Relaxed point defects in RbYTeSe (R3m)

Each is one defect in a periodic cell, named by the atoms that it adds and removes. Nearby atoms may have rearranged, and its site needn't be the most stable one. Unless it was free, the lattice is the bulk crystal's, which may come from another functional.

Te in place of one Y atom (Rb12Se12Te13Y11, charge -1), loosely relaxed in r2SCAN:
48
Lattice="-8.7277 2.5195 -8.2452 -2.1819 -8.8182 -8.2452 -10.9097 1.2597 8.2452" pbc="T T T"
Y -10.917 -3.803 -12.119
Se -10.916 -6.313 -10.626
Se -6.559 -6.296 -10.615
Se -8.771 -2.652 -10.62
Se -13.057 -2.498 -10.624
Rb -17.592 -5.047 -8.366
Rb -10.883 -0.982 -8.348
Rb -8.784 -5.084 -8.169
Rb -4.357 -5.057 -8.211
Rb -13.041 -5.021 -8.186
Rb -15.219 -1.244 -8.224
Rb -6.581 -1.568 -8.085
Te -10.885 -3.33 -5.948
Te -19.641 -3.766 -5.67
Te -15.317 -3.803 -5.715
Te -8.695 0.108 -5.664
Te -4.398 -7.564 -5.648
Te -6.529 -3.864 -5.584
Te -13.164 0.122 -5.631
Te -8.834 -7.561 -5.444
Y -13.041 -2.525 -3.994
Y -8.776 -2.486 -3.967
Y -15.27 -6.247 -3.857
Y -17.453 -2.551 -3.862
Y -4.357 -2.499 -3.88
Y -10.927 1.268 -3.865
Y -6.548 1.272 -3.877
Te -10.888 -6.294 -3.829
Y -6.536 -6.297 -3.765
Y -15.352 1.146 -3.712
Se -13.192 -4.932 -2.396
Se -8.634 -4.915 -2.372
Se -15.214 -1.386 -2.39
Se -10.909 -1.243 -2.411
Se -6.54 -1.237 -2.416
Se -2.198 -1.199 -2.429
Se -13.073 2.506 -2.327
Se -17.492 1.888 -2.111
Rb -12.982 -7.529 -0.133
Rb -10.91 -3.786 -0.052
Rb -13.057 0.008 0.021
Rb -8.72 -0.027 0.017
Rb -4.413 0.055 0.01
Te -8.728 -2.562 2.591
Te -13.061 -2.512 2.605
Te -15.247 1.277 2.572
Te -10.77 1.273 2.767
Y -10.851 -1.366 4.487

Te in place of one Y atom (Rb12Se12Te13Y11, charge -3), loosely relaxed in r2SCAN:
48
Lattice="-8.7277 2.5195 -8.2452 -2.1819 -8.8182 -8.2452 -10.9097 1.2597 8.2452" pbc="T T T"
Y -10.889 -3.796 -12.127
Se -6.596 -6.338 -10.672
Se -8.734 -2.588 -10.676
Se -13.022 -2.548 -10.67
Se -10.916 -6.319 -10.631
Rb -17.573 -5 -8.395
Rb -10.849 -1.107 -8.344
Rb -13.129 -5.076 -8.245
Rb -8.788 -5.105 -8.221
Rb -4.522 -5.012 -8.199
Rb -6.614 -1.44 -8.23
Rb -15.034 -1.161 -8.108
Te -10.97 -3.587 -5.955
Te -8.657 -7.613 -5.685
Te -4.246 -7.632 -5.723
Te -19.626 -3.803 -5.667
Te -15.322 -3.803 -5.733
Te -6.609 -3.825 -5.644
Te -8.727 -0.057 -5.636
Te -13.05 0.014 -5.592
Y -15.294 -6.366 -4.014
Y -6.49 -6.433 -3.999
Y -17.44 -2.56 -3.877
Y -13.015 -2.641 -3.918
Y -4.45 -2.546 -3.862
Y -10.877 1.21 -3.876
Y -6.588 1.212 -3.877
Y -15.306 1.286 -3.863
Y -8.955 -2.784 -3.831
Te -10.716 -5.363 -2.564
Se -2.215 -1.262 -2.458
Se -15.252 -1.322 -2.447
Se -6.579 -1.268 -2.391
Se -10.93 -1.223 -2.358
Se -13.056 2.48 -2.403
Se -13.54 -4.943 -2.327
Se -17.475 2.118 -2.295
Se -8.053 -4.954 -2.204
Rb -12.916 -7.508 -0.187
Rb -13.184 -0.016 -0.027
Rb -4.313 -0.018 -0.016
Rb -8.71 0.014 0.052
Rb -10.972 -3.56 0.221
Te -15.382 1.222 2.531
Te -10.974 1.195 2.53
Te -8.686 -2.555 2.571
Te -13.178 -2.525 2.624
Y -10.859 -1.223 4.344

Te in place of one Y atom (Rb12Se12Te13Y11, charge -2, atomic moments summing to 0.6 μB), relaxed in r2SCAN:
48
Lattice="-8.7277 2.5195 -8.2452 -2.1819 -8.8182 -8.2452 -10.9097 1.2597 8.2452" pbc="T T T"
Y -10.886 -3.799 -12.134
Se -6.59 -6.338 -10.675
Se -13.035 -2.559 -10.664
Se -8.732 -2.592 -10.673
Se -10.908 -6.318 -10.638
Rb -17.522 -5.046 -8.369
Rb -10.864 -1.189 -8.328
Rb -13.114 -5.087 -8.24
Rb -8.763 -5.114 -8.232
Rb -4.529 -5.008 -8.183
Rb -6.6 -1.423 -8.236
Rb -15.077 -1.173 -8.125
Te -10.936 -3.665 -5.782
Te -8.653 -7.61 -5.679
Te -4.253 -7.626 -5.723
Te -19.624 -3.809 -5.687
Te -15.291 -3.795 -5.714
Te -6.612 -3.811 -5.627
Te -8.737 -0.052 -5.638
Te -13.046 -0.021 -5.605
Y -15.307 -6.377 -4.003
Y -6.483 -6.431 -3.994
Y -17.447 -2.562 -3.886
Y -4.416 -2.562 -3.876
Y -10.889 1.233 -3.867
Y -6.576 1.224 -3.881
Y -15.325 1.293 -3.875
Y -13.08 -2.565 -3.84
Y -8.84 -2.621 -3.781
Te -10.766 -5.289 -2.909
Se -15.275 -1.296 -2.427
Se -6.561 -1.258 -2.386
Se -2.216 -1.284 -2.441
Se -13.062 2.482 -2.407
Se -13.526 -4.938 -2.303
Se -10.923 -1.204 -2.335
Se -17.47 2.173 -2.298
Se -8.154 -4.951 -2.231
Rb -13.168 -0.012 -0.002
Rb -4.318 -0.021 -0.012
Rb -10.952 -3.687 0.118
Rb -8.716 0.027 0.075
Te -15.374 1.214 2.539
Te -8.711 -2.566 2.559
Te -13.142 -2.55 2.598
Te -10.966 1.216 2.556
Y -10.86 -1.221 4.344
Rb -10.8 1.254 8.09

Rb in place of one Se atom (Rb13Se11Te12Y12, charge +1), loosely relaxed in r2SCAN:
48
Lattice="-8.7277 2.5195 -8.2452 -2.1819 -8.8182 -8.2452 -10.9097 1.2597 8.2452" pbc="T T T"
Rb -10.91 -6.29 -16.434
Te -12.988 -5.087 -13.718
Y -10.877 -3.357 -12.291
Se -6.516 -6.348 -10.579
Se -13.035 -2.51 -10.624
Se -8.76 -2.467 -10.579
Rb -11.055 -6.419 -10.39
Rb -4.335 -5.068 -8.184
Rb -17.501 -4.999 -8.217
Rb -10.872 -1.22 -8.197
Rb -6.562 -1.215 -8.184
Rb -13.34 -4.877 -8.053
Rb -8.523 -4.913 -8.066
Te -13.341 -0.137 -5.784
Te -8.717 -7.564 -5.665
Te -10.914 -3.757 -5.667
Te -15.375 -3.773 -5.562
Te -6.481 -3.736 -5.585
Te -17.507 -0.091 -5.554
Te -19.71 -3.817 -5.507
Te -8.724 0.124 -5.464
Y -11.336 1.026 -4.121
Y -6.155 1.081 -4.057
Y -10.893 -6.283 -3.869
Y -6.56 -6.294 -3.851
Y -8.736 -2.526 -3.852
Y -15.195 -6.302 -3.823
Y -13.141 -2.588 -3.82
Y -4.32 -2.491 -3.788
Y -15.362 1.259 -3.82
Y -17.494 -2.543 -3.721
Se -8.726 -5.031 -2.386
Se -10.913 -1.26 -2.42
Se -6.515 -1.207 -2.384
Se -13.105 2.526 -2.416
Se -13.064 -5.045 -2.322
Se -15.284 -1.261 -2.306
Se -2.145 -1.234 -2.335
Se -17.455 2.556 -2.324
Rb -6.648 -3.836 -0.077
Rb -12.976 0.069 -0.126
Rb -10.901 -3.833 0.029
Rb -4.318 0.021 0.047
Rb -8.716 -0.301 0.206
Te -13.047 -2.311 2.477
Te -15.061 1.195 2.476
Te -10.86 1.292 2.585
Y -10.88 -1.186 4.423

Rb in place of one Se atom (Rb13Se11Te12Y12, charge +3), relaxed in r2SCAN:
48
Lattice="-8.7277 2.5195 -8.2452 -2.1819 -8.8182 -8.2452 -10.9097 1.2597 8.2452" pbc="T T T"
Rb -10.892 -6.284 -16.434
Te -12.961 -5.097 -13.69
Y -10.889 -3.273 -12.374
Se -6.619 -6.373 -10.579
Se -13.005 -2.536 -10.616
Se -8.829 -2.541 -10.577
Rb -10.939 -6.323 -10.51
Rb -4.357 -5.076 -8.188
Rb -17.502 -5.009 -8.221
Rb -10.874 -1.202 -8.179
Rb -6.577 -1.232 -8.189
Rb -13.334 -4.874 -8.024
Rb -8.516 -4.915 -7.997
Te -13.389 -0.167 -5.783
Te -8.707 -7.574 -5.638
Te -10.92 -3.746 -5.64
Te -6.464 -3.729 -5.555
Te -15.383 -3.772 -5.548
Te -17.506 -0.094 -5.544
Te -19.746 -3.836 -5.438
Te -8.718 0.147 -5.447
Y -11.367 0.999 -4.176
Y -6.1 1.031 -4.136
Y -10.88 -6.276 -3.867
Y -6.54 -6.298 -3.852
Y -8.728 -2.509 -3.855
Y -15.184 -6.294 -3.804
Y -13.165 -2.598 -3.814
Y -4.332 -2.499 -3.761
Y -15.381 1.243 -3.812
Y -17.504 -2.545 -3.729
Se -8.72 -5.031 -2.399
Se -10.907 -1.191 -2.424
Se -6.521 -1.167 -2.375
Se -13.035 2.492 -2.423
Se -13.068 -5.045 -2.344
Se -15.299 -1.271 -2.33
Se -2.146 -1.235 -2.347
Se -17.452 2.55 -2.343
Rb -6.669 -3.846 -0.063
Rb -13.003 0.054 -0.145
Rb -10.91 -3.829 0.024
Rb -4.298 0.01 0.067
Rb -8.706 -0.289 0.226
Te -13.063 -2.222 2.472
Te -15.004 1.138 2.469
Te -10.872 1.285 2.594
Y -10.864 -1.179 4.443

Rb in place of one Se atom (Rb13Se11Te12Y12, charge +2, atomic moments summing to 0.6 μB), loosely relaxed in r2SCAN:
48
Lattice="-8.7277 2.5195 -8.2452 -2.1819 -8.8182 -8.2452 -10.9097 1.2597 8.2452" pbc="T T T"
Rb -10.903 -6.287 -16.424
Te -12.982 -5.088 -13.727
Y -10.873 -3.353 -12.302
Se -6.537 -6.357 -10.579
Se -13.026 -2.511 -10.625
Se -8.776 -2.478 -10.577
Rb -11.083 -6.426 -10.419
Rb -4.335 -5.066 -8.177
Rb -17.5 -5.006 -8.209
Rb -10.874 -1.214 -8.186
Rb -6.56 -1.216 -8.178
Rb -8.533 -4.921 -8.056
Rb -13.326 -4.872 -8.043
Te -13.349 -0.144 -5.798
Te -10.913 -3.75 -5.653
Te -8.708 -7.568 -5.648
Te -15.38 -3.777 -5.556
Te -6.475 -3.732 -5.579
Te -17.51 -0.09 -5.554
Te -19.712 -3.817 -5.487
Te -8.719 0.128 -5.479
Y -11.341 1.019 -4.154
Y -6.153 1.083 -4.068
Y -10.883 -6.277 -3.871
Y -6.541 -6.296 -3.853
Y -8.729 -2.509 -3.855
Y -15.189 -6.301 -3.815
Y -13.152 -2.59 -3.82
Y -4.325 -2.494 -3.784
Y -15.369 1.249 -3.819
Y -17.497 -2.541 -3.725
Se -8.723 -5.03 -2.394
Se -10.92 -1.228 -2.421
Se -6.51 -1.196 -2.383
Se -13.076 2.502 -2.421
Se -13.062 -5.046 -2.341
Se -15.287 -1.264 -2.32
Se -2.147 -1.236 -2.337
Se -17.452 2.557 -2.341
Rb -6.659 -3.842 -0.071
Rb -12.993 0.059 -0.119
Rb -10.908 -3.829 0.037
Rb -4.311 0.015 0.06
Rb -8.704 -0.288 0.211
Te -13.051 -2.3 2.487
Te -15.059 1.188 2.483
Te -10.857 1.293 2.582
Y -10.875 -1.182 4.431

Rb in place of one Te atom (Rb13Se12Te11Y12, charge +1), loosely relaxed in r2SCAN:
48
Lattice="-8.7277 2.5195 -8.2452 -2.1819 -8.8182 -8.2452 -10.9097 1.2597 8.2452" pbc="T T T"
Y -10.888 -3.777 -11.902
Se -13.116 -2.529 -10.605
Se -10.943 -6.326 -10.528
Se -6.513 -6.323 -10.528
Se -8.73 -2.47 -10.523
Rb -17.131 -5.207 -8.483
Rb -13.116 -5.037 -8.194
Rb -8.749 -5.05 -8.189
Rb -4.34 -5.032 -8.211
Rb -15.28 -1.282 -8.214
Rb -6.521 -1.254 -8.215
Rb -10.915 -1.246 -8.195
Rb -19.621 -4.012 -6.57
Te -8.72 -7.584 -5.653
Te -4.181 -7.546 -5.659
Te -6.55 -3.787 -5.669
Te -13.096 -0.016 -5.662
Te -8.604 0.12 -5.652
Te -15.443 -3.777 -5.625
Te -10.927 -3.767 -5.646
Y -15.301 -6.296 -3.873
Y -10.904 -6.304 -3.869
Y -6.505 -6.316 -3.912
Y -13.128 -2.529 -3.895
Y -8.724 -2.51 -3.892
Y -4.383 -2.55 -3.918
Y -15.291 1.225 -3.906
Y -10.861 1.26 -3.908
Y -17.471 -2.517 -3.634
Y -6.54 1.216 -3.599
Se -2.261 -1.306 -2.474
Se -10.917 -1.23 -2.462
Se -13.028 2.47 -2.495
Se -13.094 -5.048 -2.383
Se -8.71 -5.05 -2.404
Se -17.45 2.52 -2.373
Se -6.563 -1.318 -2.333
Se -15.249 -1.247 -2.349
Rb -10.907 -3.528 -0.174
Rb -0.305 -0.168 -0.237
Rb -13.089 -0.01 0.039
Rb -8.751 -0.044 0.061
Rb -4.351 -0.023 0.057
Te -8.797 -2.656 2.621
Te -13.045 -2.63 2.616
Te -10.926 1.252 2.609
Te -15.366 1.365 2.619
Y -10.913 -1.281 4.373

Rb in place of one Te atom (Rb13Se12Te11Y12, charge +3), relaxed in r2SCAN:
48
Lattice="-8.7277 2.5195 -8.2452 -2.1819 -8.8182 -8.2452 -10.9097 1.2597 8.2452" pbc="T T T"
Y -11.23 -3.616 -11.811
Se -6.653 -6.255 -10.752
Se -8.731 -2.651 -10.75
Se -10.808 -6.255 -10.742
Se -13.272 -2.443 -10.53
Rb -17.288 -5.155 -8.437
Rb -8.734 -5.054 -8.251
Rb -4.384 -5.063 -8.259
Rb -6.566 -1.285 -8.258
Rb -13.119 -5.078 -8.206
Rb -10.862 -1.243 -8.221
Rb -15.326 -1.312 -8.137
Te -8.738 -7.577 -5.709
Te -4.189 -7.518 -5.667
Rb -19.643 -3.849 -5.695
Te -10.922 -3.8 -5.704
Te -6.55 -3.794 -5.702
Te -13.062 0.006 -5.693
Te -8.59 0.105 -5.662
Te -15.423 -3.778 -5.614
Te -17.505 -0.147 -5.618
Y -15.295 -6.315 -3.889
Y -10.935 -6.328 -3.897
Y -6.605 -6.307 -3.937
Y -8.754 -2.594 -3.933
Y -13.022 -2.511 -3.923
Y -4.381 -2.546 -3.938
Y -15.22 1.299 -3.926
Y -10.874 1.265 -3.929
Y -17.127 -2.338 -3.563
Y -6.556 0.868 -3.55
Se -2.234 -1.304 -2.468
Se -10.867 -1.23 -2.471
Se -13.029 2.52 -2.475
Se -8.753 -5.07 -2.423
Se -13.108 -5.038 -2.422
Se -17.451 2.487 -2.418
Se -6.558 -1.49 -2.277
Se -15.08 -1.158 -2.286
Rb -10.915 -3.609 -0.185
Rb -0.155 -0.097 -0.211
Rb -8.766 -0.025 0.043
Rb -4.316 0.011 0.025
Rb -13.038 0.019 0.067
Te -13.062 -2.675 2.593
Te -10.933 1.237 2.596
Te -15.389 1.344 2.599
Y -10.919 -1.288 4.354

Rb in place of one Te atom (Rb13Se12Te11Y12, charge +2, atomic moments summing to 0.5 μB), relaxed in r2SCAN:
48
Lattice="-8.7277 2.5195 -8.2452 -2.1819 -8.8182 -8.2452 -10.9097 1.2597 8.2452" pbc="T T T"
Y -10.993 -3.716 -11.857
Se -10.905 -6.311 -10.58
Se -6.557 -6.309 -10.581
Se -13.151 -2.499 -10.581
Se -8.731 -2.496 -10.559
Rb -17.167 -5.193 -8.49
Rb -13.123 -5.047 -8.195
Rb -8.743 -5.046 -8.202
Rb -4.357 -5.039 -8.223
Rb -15.284 -1.292 -8.192
Rb -6.53 -1.262 -8.221
Rb -10.897 -1.232 -8.191
Rb -19.621 -4.027 -6.46
Te -8.725 -7.578 -5.664
Te -4.169 -7.54 -5.661
Te -10.926 -3.776 -5.659
Te -6.551 -3.788 -5.672
Te -13.086 -0.01 -5.659
Te -15.454 -3.77 -5.628
Te -8.601 0.124 -5.65
Y -15.302 -6.293 -3.875
Y -10.921 -6.313 -3.874
Y -6.529 -6.313 -3.921
Y -4.379 -2.555 -3.925
Y -13.1 -2.526 -3.902
Y -8.737 -2.538 -3.902
Y -15.271 1.251 -3.911
Y -10.866 1.264 -3.91
Y -17.366 -2.448 -3.597
Y -6.547 1.079 -3.561
Se -2.261 -1.304 -2.484
Se -10.907 -1.23 -2.471
Se -13.028 2.485 -2.496
Se -8.719 -5.056 -2.412
Se -13.099 -5.043 -2.391
Se -17.447 2.517 -2.38
Se -6.552 -1.373 -2.309
Se -15.206 -1.221 -2.328
Rb -0.272 -0.151 -0.251
Rb -10.908 -3.557 -0.187
Rb -13.079 -0.001 0.043
Rb -8.761 -0.045 0.063
Rb -4.328 -0.01 0.061
Te -8.79 -2.661 2.62
Te -13.045 -2.636 2.612
Te -10.935 1.25 2.608
Te -15.369 1.355 2.617
Y -10.913 -1.279 4.373

Rb in place of one Y atom (Rb13Se12Te12Y11, charge -2), relaxed in r2SCAN:
48
Lattice="-8.7277 2.5195 -8.2452 -2.1819 -8.8182 -8.2452 -10.9097 1.2597 8.2452" pbc="T T T"
Y -10.906 -3.791 -12.106
Se -10.909 -6.302 -10.609
Se -6.594 -6.288 -10.643
Se -8.739 -2.572 -10.645
Se -13.026 -2.513 -10.626
Rb -17.471 -5.04 -8.3
Rb -10.864 -1.169 -8.275
Rb -8.777 -5.071 -8.178
Rb -13.067 -5.042 -8.18
Rb -4.507 -5.009 -8.184
Rb -6.59 -1.403 -8.184
Rb -15.118 -1.174 -8.177
Te -8.526 -7.661 -5.726
Te -19.634 -3.778 -5.668
Te -15.297 -3.772 -5.69
Te -10.891 -3.555 -5.728
Te -4.325 -7.571 -5.629
Te -6.548 -3.785 -5.609
Te -13.056 0.021 -5.609
Te -8.723 0.032 -5.622
Y -15.266 -6.281 -3.893
Y -17.466 -2.53 -3.874
Y -13.102 -2.542 -3.871
Y -4.358 -2.521 -3.868
Y -15.299 1.255 -3.871
Y -6.551 1.264 -3.862
Y -6.553 -6.3 -3.832
Y -8.73 -2.533 -3.831
Y -10.905 1.262 -3.839
Rb -10.91 -6.302 -3.734
Se -15.301 -1.28 -2.419
Se -2.173 -1.258 -2.417
Se -10.908 -1.248 -2.357
Se -6.504 -1.212 -2.382
Se -13.081 2.509 -2.358
Se -13.416 -4.876 -2.256
Se -17.474 2.153 -2.255
Se -8.41 -4.86 -2.224
Rb -13.055 -7.54 -0.06
Rb -10.916 -3.797 -0.052
Rb -13.202 -0.067 -0.039
Rb -4.261 -0.012 -0.028
Rb -8.715 0.018 0.067
Te -11.105 1.145 2.488
Te -13.112 -2.568 2.587
Te -8.732 -2.553 2.553
Te -15.323 1.256 2.59
Y -10.887 -1.268 4.351

Y in place of one Se atom (Rb12Se11Te12Y13, charge +1, atomic moments summing to 1.7 μB), loosely relaxed in r2SCAN:
48
Lattice="-8.7277 2.5195 -8.2452 -2.1819 -8.8182 -8.2452 -10.9097 1.2597 8.2452" pbc="T T T"
Rb -10.918 -6.301 -16.419
Te -12.977 -5.096 -13.655
Y -10.909 -3.2 -12.167
Y -10.886 -6.284 -11.468
Se -6.43 -6.334 -10.571
Se -13.113 -2.422 -10.602
Se -8.703 -2.399 -10.57
Rb -4.327 -5.066 -8.17
Rb -17.549 -4.997 -8.189
Rb -13.157 -4.984 -8.207
Rb -8.676 -5.008 -8.18
Rb -10.873 -1.202 -8.162
Rb -6.553 -1.215 -8.17
Te -13.343 -0.144 -5.803
Te -8.705 -7.568 -5.647
Te -15.352 -3.806 -5.625
Te -10.908 -3.754 -5.646
Te -6.533 -3.774 -5.622
Te -19.74 -3.836 -5.401
Te -8.722 0.125 -5.408
Y -11.406 0.973 -3.952
Y -15.169 -6.311 -3.857
Y -10.882 -6.282 -3.88
Y -13.165 -2.609 -3.857
Y -4.341 -2.504 -3.861
Y -6.044 0.972 -3.922
Y -15.388 1.243 -3.856
Y -6.564 -6.3 -3.843
Y -17.475 -2.527 -3.78
Y -8.739 -2.535 -3.845
Se -13.065 -5.066 -2.358
Se -8.739 -5.044 -2.385
Se -10.969 -1.374 -2.387
Se -15.292 -1.269 -2.35
Se -6.473 -1.327 -2.357
Se -2.165 -1.249 -2.376
Se -13.22 2.525 -2.386
Se -17.466 2.559 -2.357
Rb -12.969 0.071 -0.136
Rb -6.68 -3.855 -0.037
Rb -8.711 -0.081 0.038
Rb -10.921 -3.88 0.057
Rb -4.298 0.006 0.083
Te -13.039 -2.268 2.425
Te -15.028 1.183 2.423
Te -8.788 -2.566 2.619
Te -10.841 1.303 2.573
Y -10.869 -1.16 4.388

Y in place of one Se atom (Rb12Se11Te12Y13, charge +3, atomic moments summing to 1.2 μB), relaxed in r2SCAN:
48
Lattice="-8.7277 2.5195 -8.2452 -2.1819 -8.8182 -8.2452 -10.9097 1.2597 8.2452" pbc="T T T"
Te -12.909 -5.114 -13.553
Y -11.211 -2.974 -12.338
Y -10.363 -5.784 -11.606
Se -6.616 -6.377 -10.596
Se -9.03 -2.987 -10.616
Se -13.183 -2.353 -10.553
Rb -17.464 -5.027 -8.253
Rb -4.385 -5.075 -8.194
Rb -13.125 -4.953 -8.206
Rb -15.394 -1.266 -8.159
Rb -6.657 -1.271 -8.196
Rb -8.756 2.513 -8.197
Rb -10.858 -1.213 -8.138
Rb -8.642 -5.104 -7.981
Te -13.224 -0.077 -5.654
Te -8.708 -7.608 -5.587
Te -19.62 -3.858 -5.639
Te -15.314 -3.804 -5.601
Te -10.903 -3.738 -5.607
Te -6.518 -3.749 -5.589
Te -8.711 0.241 -5.31
Y -6.031 0.853 -4.029
Y -15.177 -6.286 -3.827
Y -10.886 -6.271 -3.83
Y -6.62 -6.268 -3.796
Y -17.464 -2.575 -3.801
Y -13.151 -2.583 -3.814
Y -8.743 -2.527 -3.801
Y -4.391 -2.436 -3.816
Y -11.266 1.036 -3.787
Y -15.374 1.219 -3.804
Se -2.157 -1.267 -2.375
Se -13.177 2.557 -2.369
Se -13.092 -5.058 -2.331
Se -8.736 -5.018 -2.344
Se -10.943 -1.354 -2.334
Se -15.346 -1.297 -2.324
Se -6.483 -1.292 -2.315
Se -17.503 2.519 -2.337
Rb -12.993 0.119 -0.178
Rb -10.919 -3.826 0.037
Rb -8.718 -0.064 0.051
Rb -4.277 -0.014 0.12
Te -13.056 -2.11 2.358
Te -14.993 1.151 2.406
Te -10.854 1.335 2.585
Te -8.82 -2.571 2.692
Y -10.881 -1.085 4.345

Y in place of one Se atom (Rb12Se11Te12Y13, charge +5), relaxed in r2SCAN:
48
Lattice="-8.7277 2.5195 -8.2452 -2.1819 -8.8182 -8.2452 -10.9097 1.2597 8.2452" pbc="T T T"
Te -13.011 -5.058 -13.651
Y -10.96 -6.318 -12.181
Y -10.841 -3.024 -12.175
Se -13.052 -2.506 -10.597
Se -6.483 -6.322 -10.536
Se -8.728 -2.434 -10.535
Rb -17.49 -5.026 -8.2
Rb -4.336 -5.006 -8.175
Rb -10.905 -1.199 -8.174
Rb -6.516 -1.232 -8.176
Rb -8.625 -4.969 -8.084
Rb -13.227 -4.919 -8.084
Te -13.455 -0.192 -5.801
Te -8.684 -7.559 -5.621
Te -15.392 -3.793 -5.564
Te -10.903 -3.719 -5.623
Te -6.514 -3.746 -5.553
Te -8.718 0.1 -5.409
Te -19.724 -3.821 -5.317
Y -11.602 0.878 -4.035
Y -10.896 -6.276 -3.868
Y -5.865 0.957 -3.933
Y -15.108 -6.289 -3.788
Y -6.654 -6.247 -3.781
Y -13.174 -2.656 -3.822
Y -8.749 -2.617 -3.782
Y -4.37 -2.505 -3.759
Y -15.449 1.279 -3.821
Y -17.365 -2.454 -3.664
Se -10.933 -1.255 -2.411
Se -6.53 -1.209 -2.352
Se -2.173 -1.241 -2.353
Se -13.117 2.52 -2.409
Se -13.042 -5.043 -2.314
Se -8.767 -5.047 -2.334
Se -15.236 -1.225 -2.314
Se -17.448 2.588 -2.312
Rb -12.954 0.091 -0.119
Rb -13.091 -7.543 -0.016
Rb -6.715 -3.864 -0.032
Rb -10.925 -3.793 0.041
Rb -4.321 -0.005 0.069
Rb -8.701 -0.157 0.162
Te -13.062 -2.175 2.487
Te -14.97 1.134 2.483
Te -10.854 1.307 2.591
Te -8.814 -2.597 2.681
Y -10.83 -1.1 4.459

Y in place of one Se atom (Rb12Se11Te12Y13, charge -1), loosely relaxed in r2SCAN:
48
Lattice="-8.7277 2.5195 -8.2452 -2.1819 -8.8182 -8.2452 -10.9097 1.2597 8.2452" pbc="T T T"
Rb -10.91 -6.296 -16.446
Te -12.974 -5.08 -13.688
Y -10.96 -3.239 -12.11
Y -10.736 -6.184 -11.655
Se -6.44 -6.318 -10.547
Se -13.176 -2.4 -10.538
Se -8.69 -2.411 -10.548
Rb -4.331 -5.056 -8.174
Rb -17.528 -4.999 -8.198
Rb -13.157 -4.987 -8.237
Rb -8.677 -5.008 -8.177
Rb -10.895 -1.211 -8.183
Rb -6.551 -1.22 -8.17
Te -13.292 -0.112 -5.745
Te -8.708 -7.565 -5.639
Te -15.339 -3.8 -5.622
Te -10.906 -3.758 -5.639
Te -6.549 -3.776 -5.638
Te -19.678 -3.8 -5.487
Te -8.702 0.122 -5.439
Y -15.242 -6.33 -3.864
Y -10.899 -6.292 -3.878
Y -13.162 -2.613 -3.851
Y -4.313 -2.497 -3.864
Y -6.11 0.943 -3.859
Y -11.305 1.026 -3.937
Y -15.391 1.248 -3.852
Y -6.525 -6.29 -3.827
Y -17.499 -2.542 -3.787
Y -8.713 -2.504 -3.827
Se -13.07 -5.071 -2.355
Se -8.741 -5.045 -2.376
Se -10.979 -1.367 -2.386
Se -13.211 2.513 -2.39
Se -17.474 2.556 -2.353
Se -6.482 -1.398 -2.293
Se -15.292 -1.268 -2.345
Se -2.151 -1.239 -2.347
Rb -13.004 0.049 -0.112
Rb -10.913 -3.862 0.047
Rb -6.673 -3.859 -0.015
Rb -8.716 -0.083 -0.001
Rb -4.312 -0.012 0.065
Te -13.049 -2.321 2.417
Te -15.085 1.197 2.425
Te -8.779 -2.558 2.62
Te -10.867 1.29 2.584
Y -10.923 -1.213 4.381

Y in place of one Se atom (Rb12Se11Te12Y13, charge -3), loosely relaxed in r2SCAN:
48
Lattice="-8.7277 2.5195 -8.2452 -2.1819 -8.8182 -8.2452 -10.9097 1.2597 8.2452" pbc="T T T"
Y -10.886 -3.985 -12.102
Se -13.113 -2.497 -10.652
Se -6.502 -6.284 -10.587
Se -8.694 -2.487 -10.587
Y -10.899 -6.292 -10.192
Rb -17.461 -5.045 -8.274
Rb -10.93 -1.317 -8.29
Rb -13.305 -4.901 -8.149
Rb -8.507 -4.905 -8.145
Te -4.409 -7.548 -5.771
Te -19.591 -3.749 -5.77
Te -8.739 -0.045 -5.766
Te -8.736 -7.553 -5.66
Te -10.909 -3.784 -5.662
Te -13.098 0.001 -5.694
Te -15.319 -3.752 -5.613
Te -6.508 -3.754 -5.634
Y -15.327 -6.293 -3.871
Y -10.908 -6.296 -3.873
Y -6.476 -6.326 -3.887
Y -13.073 -2.489 -3.873
Y -4.361 -2.519 -3.855
Y -8.718 -2.445 -3.886
Y -15.241 1.262 -3.872
Y -10.836 1.305 -3.93
Y -6.701 1.382 -3.863
Y -17.544 -2.569 -3.824
Se -13.081 -5.035 -2.398
Se -8.708 -5.027 -2.413
Se -10.918 -1.276 -2.379
Se -6.535 -1.288 -2.407
Se -2.179 -1.257 -2.372
Se -15.253 -1.245 -2.377
Se -17.448 2.53 -2.398
Se -13.109 2.526 -2.382
Rb -15.218 -3.751 -0.006
Rb -10.919 -3.78 -0.029
Rb -6.565 -3.789 -0.029
Rb -17.405 0.036 -0.006
Rb -13.05 0.023 -0.008
Rb -4.427 0.019 -0.044
Rb -8.718 -0.253 0.095
Te -13.077 -2.553 2.601
Te -8.725 -2.571 2.633
Te -15.292 1.289 2.599
Te -10.908 1.262 2.603
Y -10.933 -1.311 4.373
Rb -10.915 1.257 8.235
